Relaxed structures from a DFT study of Cl on O's site in amorphous InGaZnO4

They can include metastable forms and reference structures, such as a clean host or a free molecule. Learned potentials proposed many of the starting structures, and made any amorphous part.

A periodic cell (ClGa24In24O95Zn24, charge +1), relaxed in r2SCAN:
168
Lattice="12.855 0 0 0 12.855 0 0 0 12.855" pbc="T T T"
O 5.444 7.509 0.188
O 11.291 8.646 0.322
O 0.848 7.708 0.366
In 2.85 7.896 0.441
O 8.25 7.465 0.459
O 2.966 9.97 0.579
Zn 4.727 10.815 0.893
In 7.938 11.554 0.923
O 0.884 3.994 0.986
O 0.232 11.026 1.004
Ga 5.87 0.774 1.099
Zn 7.995 3.38 1.144
Zn 11.267 10.436 1.125
Ga 6.658 8.563 1.257
Zn 0.747 0.408 1.434
In 11.73 4.164 1.437
In 5.142 5.765 1.367
O 11.139 6.073 1.441
Ga 10.345 1.051 1.453
Zn 2.497 3.086 1.608
O 9.922 2.888 1.669
Zn 12.361 7.475 1.707
O 4.405 1.746 1.788
Zn 9.385 6.639 1.874
O 6.674 4.551 2.026
O 6.137 12.057 2.049
O 2.342 12.214 2.04
O 7.058 1.9 2.092
O 3.47 6.884 2.121
O 7.922 9.764 2.146
O 11.886 0.581 2.324
O 5.27 9.47 2.268
O 9.14 12.779 2.333
O 3.809 4.281 2.65
In 1.419 10.489 2.714
O 1.639 1.817 2.895
O 6.288 7.046 2.857
O 10.617 10.501 2.99
In 5.582 3.052 3.101
O 0.322 8.546 3.134
In 3.355 0.64 3.282
O 8.952 5.23 3.344
O 9.965 7.818 3.361
Ga 9.159 9.436 3.437
Ga 3.013 5.666 3.49
Zn 7.977 0.875 3.574
O 11.812 3.817 3.555
Zn 4.643 8.153 3.555
In 6.233 10.788 3.702
Zn 9.923 3.146 3.817
Ga 7.163 5.662 3.757
O 1.242 6.034 3.776
O 2.756 9.334 3.832
Zn 10.916 12.327 3.755
In 0.042 1.878 4.226
Zn 11.825 9.436 4.168
Ga 1.685 7.869 4.301
O 0.059 11.153 4.291
O 4.362 12.034 4.441
O 10.882 1.389 4.583
O 4.466 1.997 4.581
O 8.307 2.478 4.601
Ga 0.043 4.9 4.614
O 6.218 4.375 4.819
O 3.553 6.93 4.775
In 9.888 6.379 4.883
O 8.094 9.851 4.875
O 7.062 12.511 4.862
O 5.388 9.407 5.089
Zn 3.669 10.393 5.217
O 0.957 3.5 5.349
O 7.81 6.758 5.368
O 11.814 6.002 5.574
In 5.359 0.489 5.808
Zn 4.622 3.578 5.818
O 10.975 8.85 5.779
O 10.164 11.846 5.812
O 0.474 0.612 5.947
Zn 8.237 11.467 6.011
Ga 0.608 11.668 5.966
O 1.242 8.106 6.067
In 6.969 8.559 6.197
In 7.597 3.282 6.315
Zn 10.964 0.778 6.39
O 2.25 10.994 6.41
O 3.365 4.74 6.523
O 9.413 4.926 6.484
Zn 12.338 7.682 6.648
Ga 10.76 10.38 6.769
O 5.702 2.336 6.931
In 3.918 6.761 6.902
Ga 1.82 3.812 6.973
Ga 7.918 5.917 7.159
Ga 2.027 9.353 7.184
Cl 8.504 0.935 7.324
O 5.971 6.937 7.268
O 3.873 9.025 7.413
O 12.421 10.9 7.356
Zn 11.32 5.197 7.511
O 7.148 10.373 7.474
O 11.739 1.843 7.717
O 4.718 12.686 7.66
O 2.425 2.257 7.781
O 0.548 4.836 7.789
Zn 0.771 1.176 7.883
O 7.33 4.391 8.096
O 8.332 7.461 8.074
O 11.507 7.035 8.184
In 5.112 10.705 8.201
O 9.797 10.073 8.288
In 4.362 1.867 8.559
O 2.884 6.786 8.694
O 1.236 9.106 8.771
Zn 6.685 7.315 9.118
In 10.04 8.057 9.146
Ga 8.235 10.629 9.173
O 0.971 12.557 9.219
Ga 11.376 2.692 9.257
O 11.102 4.497 9.335
In 1.187 5.899 9.435
In 12.686 10.51 9.516
Ga 8.499 1.059 9.565
Zn 2.724 12.065 9.676
In 3.086 8.613 9.792
O 3.791 10.56 9.817
O 6.835 1.679 9.935
O 4.723 3.499 9.883
O 6.487 11.19 9.855
O 9.754 2.231 10.022
In 6.782 3.863 10.125
O 5.35 8.233 10.131
O 8.964 12.213 10.07
O 0.016 2.14 10.182
O 4.008 0.681 10.294
O 8.293 9.161 10.395
O 11.314 9.086 10.514
O 6.653 5.954 10.601
O 1.916 4.42 10.718
O 11.829 11.981 10.842
Ga 11.178 5.502 10.889
O 12.684 6.573 10.871
Ga 0.279 0.432 10.95
O 9.752 6.688 10.985
In 5.954 12.839 10.989
Zn 6.348 9.564 11.065
O 0.985 9.668 11.237
Ga 3.583 3.932 11.266
Ga 5.035 6.744 11.376
O 3.208 7.27 11.373
Ga 10.169 12.246 11.511
O 1.946 12.347 11.673
Ga 12.64 8.274 11.772
Zn 9.788 2.83 11.882
In 0.646 3.245 11.909
Zn 8.155 5.975 11.931
O 8.121 3.958 12.043
Ga 3.235 0.771 12.066
O 11.366 4.046 12.084
In 9.561 8.749 12.055
O 4.623 5.058 12.273
O 2.93 2.538 12.392
O 10.114 0.952 12.488
O 7.192 0.37 12.612
O 0.322 1.277 12.628
Ga 1.545 10.765 12.575
O 9.691 10.907 12.721
O 4.624 12.636 12.733
O 6.521 10.115 12.83

A periodic cell (ClGa24In24O95Zn24, charge +1), relaxed in HSE06:
168
Lattice="12.855 0 0 0 12.855 0 0 0 12.855" pbc="T T T"
O 5.434 7.515 0.178
O 0.845 7.697 0.34
O 11.271 8.621 0.314
O 8.263 7.454 0.426
In 2.834 7.906 0.402
O 2.994 9.959 0.525
Zn 4.739 10.8 0.869
In 7.931 11.522 0.916
O 0.832 3.967 0.983
O 0.234 10.957 1.019
Ga 5.88 0.758 1.117
Zn 11.247 10.428 1.117
Zn 7.997 3.409 1.189
Ga 6.653 8.562 1.238
Zn 0.707 0.428 1.448
Ga 10.279 1.007 1.403
In 5.106 5.781 1.352
In 11.701 4.145 1.463
Zn 2.451 3.087 1.609
O 11.17 6.055 1.57
O 9.935 2.854 1.694
Zn 12.395 7.467 1.702
O 4.394 1.706 1.799
Zn 9.408 6.695 1.872
O 6.596 4.542 2.004
O 7.026 1.919 2.112
O 3.43 6.893 2.086
O 7.967 9.705 2.072
O 6.152 12.043 2.059
O 2.284 12.213 2.069
O 11.805 0.46 2.201
O 5.292 9.483 2.27
O 9.072 12.77 2.289
O 3.75 4.29 2.643
O 6.224 7.036 2.832
In 1.359 10.509 2.755
O 1.621 1.816 2.921
O 10.592 10.494 2.986
In 5.513 3.055 3.066
O 8.87 5.282 3.247
O 0.307 8.562 3.155
In 3.335 0.63 3.278
O 9.97 7.823 3.436
Ga 9.134 9.429 3.43
Ga 2.967 5.692 3.457
Zn 4.618 8.165 3.53
Zn 7.933 0.852 3.557
O 11.848 3.78 3.591
Ga 7.115 5.669 3.72
In 6.191 10.805 3.715
Zn 11.06 12.294 3.74
Zn 10.058 2.937 3.849
O 1.203 6.055 3.783
O 2.727 9.349 3.811
Zn 11.772 9.413 4.154
Ga 1.673 7.888 4.313
O 0.013 11.186 4.336
In 0.198 1.915 4.402
O 4.338 12.047 4.438
O 11.085 1.299 4.611
O 4.439 2.003 4.572
Ga 0.015 4.928 4.627
O 8.443 2.363 4.655
O 6.244 4.327 4.778
In 9.81 6.274 4.846
O 3.515 6.938 4.757
O 8.026 9.88 4.82
O 7.011 12.518 4.876
O 5.355 9.407 5.081
Zn 3.645 10.401 5.196
O 7.758 6.795 5.326
O 0.974 3.594 5.435
O 11.735 5.955 5.622
In 5.324 0.508 5.8
Zn 4.662 3.578 5.816
O 10.978 8.934 5.808
O 10.109 11.864 5.86
O 0.79 0.622 5.963
Zn 8.2 11.465 5.997
Ga 0.625 11.688 6.001
O 1.225 8.092 6.078
In 6.947 8.573 6.164
In 7.629 3.296 6.265
Zn 10.812 0.793 6.434
O 9.208 4.853 6.359
O 2.234 10.937 6.4
O 3.434 4.762 6.535
Zn 12.283 7.728 6.611
Ga 10.764 10.437 6.81
O 5.718 2.323 6.92
In 3.938 6.776 6.881
Ga 1.897 3.873 7.035
Ga 7.829 5.919 7.122
Ga 2.035 9.318 7.195
Cl 8.462 0.951 7.342
O 5.975 6.951 7.254
O 3.887 9.026 7.425
O 12.412 10.983 7.399
O 7.128 10.353 7.466
Zn 11.568 5.263 7.583
O 4.708 12.694 7.648
O 11.773 1.818 7.676
O 2.467 2.316 7.839
Zn 0.834 1.177 7.891
O 0.679 4.912 7.889
O 7.274 4.389 8.087
O 8.333 7.421 8.066
O 11.513 7.099 8.184
In 5.124 10.733 8.188
O 9.773 10.065 8.289
In 4.393 1.869 8.569
O 2.941 6.808 8.685
O 1.282 9.142 8.803
Zn 6.704 7.302 9.124
In 10.018 8.058 9.133
Ga 11.383 2.672 9.214
Ga 8.234 10.634 9.175
O 1.008 12.574 9.242
O 11.12 4.482 9.294
In 12.701 10.509 9.539
Ga 8.502 1.065 9.58
In 1.323 5.938 9.556
Zn 2.752 12.065 9.714
In 3.161 8.627 9.758
O 3.836 10.566 9.81
O 6.501 11.218 9.845
O 4.733 3.478 9.914
O 6.849 1.685 9.965
O 9.76 2.248 9.977
In 6.782 3.872 10.095
O 5.368 8.222 10.135
O 8.978 12.219 10.05
O 12.852 2.143 10.181
O 4.032 0.688 10.31
O 8.289 9.164 10.39
O 11.297 9.086 10.503
O 6.644 5.941 10.606
O 1.936 4.4 10.78
Ga 11.195 5.502 10.842
O 11.836 11.996 10.824
Ga 0.295 0.433 10.939
O 12.694 6.58 10.852
O 9.767 6.678 10.954
Zn 6.352 9.582 11.044
In 5.963 12.849 11.004
Ga 3.603 3.893 11.304
O 3.201 7.278 11.339
O 0.941 9.689 11.259
Ga 5.035 6.742 11.373
Ga 10.176 12.242 11.492
O 1.964 12.336 11.69
Zn 9.786 2.85 11.844
Ga 12.619 8.282 11.766
In 0.612 3.245 11.908
Zn 8.171 5.961 11.912
In 9.558 8.745 12.038
Ga 3.243 0.762 12.083
O 8.127 3.954 12.055
O 11.359 4.074 12.075
O 4.6 5.077 12.276
O 10.089 0.963 12.435
O 2.954 2.522 12.428
O 7.186 0.347 12.626
O 0.369 1.278 12.605
Ga 1.547 10.761 12.592
O 9.691 10.907 12.696
O 4.635 12.636 12.74
O 6.509 10.113 12.816

A periodic cell (ClGa24In24O95Zn24, charge -1), relaxed in r2SCAN:
168
Lattice="12.855 0 0 0 12.855 0 0 0 12.855" pbc="T T T"
O 6.674 10.089 0.037
O 5.469 7.537 0.152
O 11.315 8.684 0.335
O 3.151 10.019 0.257
O 0.931 7.866 0.394
O 8.295 7.537 0.51
In 2.96 7.971 0.471
Zn 4.811 10.868 0.748
Ga 5.851 0.842 1.011
O 0.91 3.973 0.965
O 0.3 10.994 0.989
In 7.971 11.614 0.979
Zn 8.014 3.405 1.121
Zn 11.293 10.505 1.1
In 5.161 5.785 1.314
Ga 6.671 8.563 1.322
Zn 0.779 0.404 1.38
In 11.751 4.16 1.434
Ga 10.351 1.061 1.496
Zn 2.522 3.02 1.533
O 11.209 6.097 1.48
O 4.357 1.77 1.725
O 9.929 2.899 1.728
Zn 12.441 7.5 1.695
O 6.694 4.587 1.945
Zn 9.445 6.68 1.881
O 6.001 12.088 1.915
O 2.377 12.167 2.031
O 7.012 1.961 2.079
O 3.531 6.917 2.137
O 5.172 9.458 2.184
O 11.907 0.534 2.315
O 7.803 9.891 2.381
O 9.115 12.842 2.41
O 3.76 4.293 2.512
O 6.37 7.113 2.802
In 1.4 10.524 2.8
O 1.65 1.766 2.856
O 10.602 10.491 2.975
In 5.496 3.092 3.072
O 0.336 8.575 3.156
In 3.398 0.613 3.262
O 8.969 5.205 3.311
O 9.919 7.821 3.427
O 11.848 3.849 3.549
Ga 3.052 5.649 3.463
Ga 9.141 9.457 3.54
Zn 7.949 1.074 3.59
Zn 4.671 8.14 3.561
In 6.041 10.857 3.584
Ga 7.163 5.644 3.692
O 1.266 6.052 3.696
Zn 9.901 3.174 3.842
Zn 11.014 12.322 3.763
O 2.772 9.337 3.869
In 0.084 1.923 4.202
Zn 11.802 9.413 4.167
Ga 1.716 7.854 4.301
O 0.005 11.189 4.31
O 4.277 11.939 4.478
O 10.917 1.483 4.563
O 4.506 1.927 4.566
O 5.929 4.559 4.555
Ga 0.081 4.945 4.584
O 6.945 12.562 4.613
O 8.307 2.562 4.792
O 3.552 6.881 4.783
In 9.886 6.292 4.892
O 5.538 9.378 4.994
O 8.406 9.837 5.192
O 1.076 3.559 5.262
O 7.838 6.638 5.374
Zn 3.702 10.28 5.385
O 11.829 6.029 5.538
Zn 8.392 11.749 5.528
O 11.045 8.896 5.829
O 10.269 11.975 5.77
In 5.266 0.398 5.877
O 0.415 0.627 5.956
Zn 5.02 3.614 5.951
O 1.214 8.02 6.047
Ga 0.522 11.666 6.024
In 7.04 8.488 6.16
Zn 11.071 0.855 6.375
O 2.107 10.907 6.446
O 9.53 4.833 6.564
O 3.559 4.648 6.679
Zn 12.316 7.676 6.68
Ga 10.63 10.415 6.765
In 8.515 2.803 6.882
Ga 1.906 3.837 6.911
In 3.952 6.724 6.942
O 5.662 2.14 7.023
O 3.833 8.971 7.108
Ga 7.84 5.764 7.154
Ga 1.984 9.236 7.201
O 6.018 6.83 7.263
O 12.253 11.037 7.401
Zn 11.338 5.162 7.527
Cl 7.436 12.401 7.506
O 4.394 12.308 7.565
O 11.759 2.026 7.662
O 0.584 4.838 7.696
O 2.383 2.263 7.758
Zn 0.732 1.227 7.915
O 6.912 9.541 7.973
O 7.325 4.243 8.055
O 8.465 7.195 8.13
O 11.629 6.978 8.271
O 9.698 10.013 8.267
In 5.082 10.431 8.311
In 4.304 2.088 8.558
O 2.776 6.923 8.677
O 1.048 9.046 8.719
Zn 2.888 12.204 8.943
Zn 6.763 7.576 9.044
Ga 8.639 1.213 9.1
In 10.071 8.018 9.151
Ga 8.162 10.611 9.189
O 1.018 12.55 9.162
Ga 11.461 2.699 9.31
O 11.196 4.504 9.408
In 1.069 5.955 9.356
In 12.66 10.579 9.485
O 3.523 10.528 9.646
O 7.028 1.79 9.89
O 4.735 3.621 9.898
In 2.797 8.665 9.984
O 6.421 11.149 9.967
O 8.905 12.317 9.975
O 4.099 0.685 10.082
O 9.971 2.004 10.1
O 0.161 2.118 10.116
In 6.819 3.933 10.105
O 5.309 8.289 10.135
O 8.307 9.142 10.437
O 11.316 9.114 10.515
O 6.688 6.023 10.587
O 1.869 4.49 10.667
O 11.801 12.046 10.803
In 6.176 0.119 10.881
Ga 0.334 0.417 10.944
Ga 11.202 5.516 10.968
O 12.707 6.601 10.953
O 9.797 6.71 11.048
Zn 6.363 9.536 11.141
Ga 3.537 4.025 11.239
O 1.01 9.689 11.195
Ga 5.052 6.789 11.316
O 3.194 7.241 11.411
Ga 10.099 12.383 11.415
O 1.923 12.422 11.687
Ga 3.305 0.765 11.793
Ga 12.647 8.323 11.791
Zn 9.76 2.798 11.854
In 0.671 3.235 11.883
Zn 8.154 6.05 11.925
O 8.173 4.003 12.033
O 11.376 4.027 12.112
In 9.583 8.826 12.062
O 2.916 2.518 12.232
O 4.624 5.095 12.242
Ga 1.615 10.811 12.532
O 4.721 12.75 12.54
O 7.268 0.427 12.64
O 10.091 0.976 12.553
O 0.224 1.301 12.624
O 9.713 10.998 12.706

A periodic cell (ClGa24In24O95Zn24, charge -1), relaxed in HSE06:
168
Lattice="12.855 0 0 0 12.855 0 0 0 12.855" pbc="T T T"
O 6.67 10.087 0.046
O 5.511 7.521 0.154
O 3.21 9.968 0.176
O 0.913 7.795 0.362
In 2.918 7.947 0.449
O 11.33 8.772 0.351
O 8.315 7.571 0.515
Zn 4.819 10.846 0.744
Ga 5.842 0.838 1.009
O 0.89 3.945 0.96
O 0.401 10.822 0.984
In 7.933 11.596 0.976
Zn 11.317 10.711 1.126
Zn 8.015 3.419 1.163
In 5.153 5.799 1.309
Ga 6.672 8.563 1.329
Zn 0.725 0.365 1.377
Ga 10.263 0.974 1.406
In 11.756 4.175 1.449
Zn 2.499 3.001 1.528
O 11.219 6.102 1.55
O 4.332 1.764 1.706
O 10 2.828 1.747
Zn 12.414 7.562 1.685
O 11.719 0.006 1.919
Zn 9.448 6.713 1.897
O 5.951 12.087 1.92
O 6.634 4.573 1.95
O 2.361 12.146 2.014
O 6.973 1.975 2.095
O 3.518 6.913 2.105
O 5.177 9.452 2.193
O 7.786 9.885 2.399
O 9.005 12.848 2.362
O 3.717 4.285 2.529
O 1.606 1.7 2.84
O 6.338 7.095 2.813
In 1.409 10.509 2.818
O 10.573 10.47 3.01
In 5.436 3.087 3.06
In 3.412 0.569 3.213
O 0.337 8.583 3.179
O 8.916 5.227 3.253
Ga 3.02 5.668 3.433
O 9.898 7.816 3.484
Zn 7.898 1.059 3.59
O 11.908 3.825 3.58
Zn 4.662 8.14 3.564
Ga 9.121 9.452 3.564
In 6.028 10.852 3.586
Ga 7.133 5.627 3.679
O 1.247 6.074 3.683
Zn 11.121 12.271 3.73
Zn 10.084 2.974 3.824
O 2.77 9.321 3.874
Zn 11.789 9.416 4.157
Ga 1.705 7.857 4.317
O 0.033 11.223 4.322
O 11.205 1.323 4.417
In 0.312 1.981 4.392
O 4.466 1.891 4.535
O 4.255 11.923 4.46
O 5.999 4.461 4.571
Ga 0.072 4.992 4.591
O 6.905 12.555 4.633
O 8.546 2.429 4.827
O 3.546 6.857 4.774
In 9.843 6.215 4.855
O 5.54 9.374 4.995
O 8.38 9.839 5.206
O 1.153 3.671 5.3
O 7.823 6.623 5.386
Zn 3.703 10.275 5.396
O 11.784 6.034 5.533
Zn 8.359 11.746 5.558
O 10.234 12.013 5.795
In 5.211 0.38 5.873
O 11.089 8.991 5.852
O 0.562 0.633 6.029
Zn 5.02 3.621 5.972
Ga 0.543 11.668 6.047
O 1.213 7.971 6.064
In 7.035 8.488 6.158
Zn 11.099 0.841 6.327
O 2.088 10.845 6.436
O 9.517 4.833 6.574
O 3.598 4.677 6.748
Zn 12.281 7.7 6.666
Ga 10.64 10.477 6.792
In 8.585 2.833 6.901
In 3.958 6.747 6.947
O 5.564 2.107 7.028
Ga 1.931 3.918 6.981
O 3.834 8.954 7.106
Ga 7.831 5.773 7.161
Ga 1.986 9.189 7.208
O 6.013 6.846 7.259
O 12.243 11.137 7.435
Zn 11.316 5.226 7.549
O 4.372 12.217 7.514
Cl 7.398 12.435 7.522
O 11.757 2.056 7.599
O 0.598 4.909 7.726
O 2.361 2.337 7.819
Zn 0.741 1.248 7.976
O 7.31 4.24 8.042
O 6.917 9.548 7.969
O 8.454 7.178 8.167
O 11.559 7.035 8.252
O 9.688 10.034 8.266
In 5.09 10.405 8.317
In 4.272 2.142 8.59
O 2.764 6.966 8.674
O 1.041 9.081 8.72
Zn 2.91 12.183 8.939
Zn 6.753 7.567 9.04
Ga 8.618 1.228 9.094
In 10.043 8.058 9.172
Ga 8.161 10.633 9.184
O 1.045 12.558 9.194
Ga 11.45 2.717 9.259
O 11.216 4.522 9.402
In 1.108 5.971 9.399
In 12.663 10.595 9.496
O 3.545 10.51 9.647
O 7.023 1.807 9.912
O 4.735 3.635 9.933
O 8.912 12.342 9.941
O 9.939 2.087 10.037
In 2.77 8.686 10.003
O 6.43 11.165 9.97
O 4.098 0.692 10.059
O 0.121 2.113 10.102
In 6.817 3.94 10.097
O 5.345 8.286 10.152
O 11.32 9.143 10.518
O 8.344 9.183 10.455
O 6.686 5.998 10.602
O 1.861 4.488 10.688
O 11.796 12.059 10.801
In 6.171 0.129 10.88
Ga 11.214 5.545 10.95
O 12.703 6.64 10.919
Ga 0.332 0.418 10.952
O 9.812 6.735 11.059
Zn 6.402 9.545 11.137
O 1.03 9.686 11.189
Ga 3.529 4.031 11.268
Ga 5.065 6.8 11.326
O 3.211 7.254 11.396
Ga 10.082 12.388 11.391
O 1.922 12.429 11.709
Ga 3.303 0.769 11.775
Zn 9.765 2.849 11.812
Ga 12.636 8.359 11.8
In 0.644 3.237 11.873
Zn 8.169 6.07 11.926
O 8.184 4.025 12.079
O 11.388 4.069 12.114
In 9.609 8.872 12.091
O 2.909 2.514 12.22
O 4.593 5.119 12.258
O 10.024 1.016 12.465
Ga 1.676 10.795 12.522
O 4.72 12.771 12.517
O 7.242 0.41 12.645
O 0.236 1.316 12.614
O 9.689 11.037 12.696
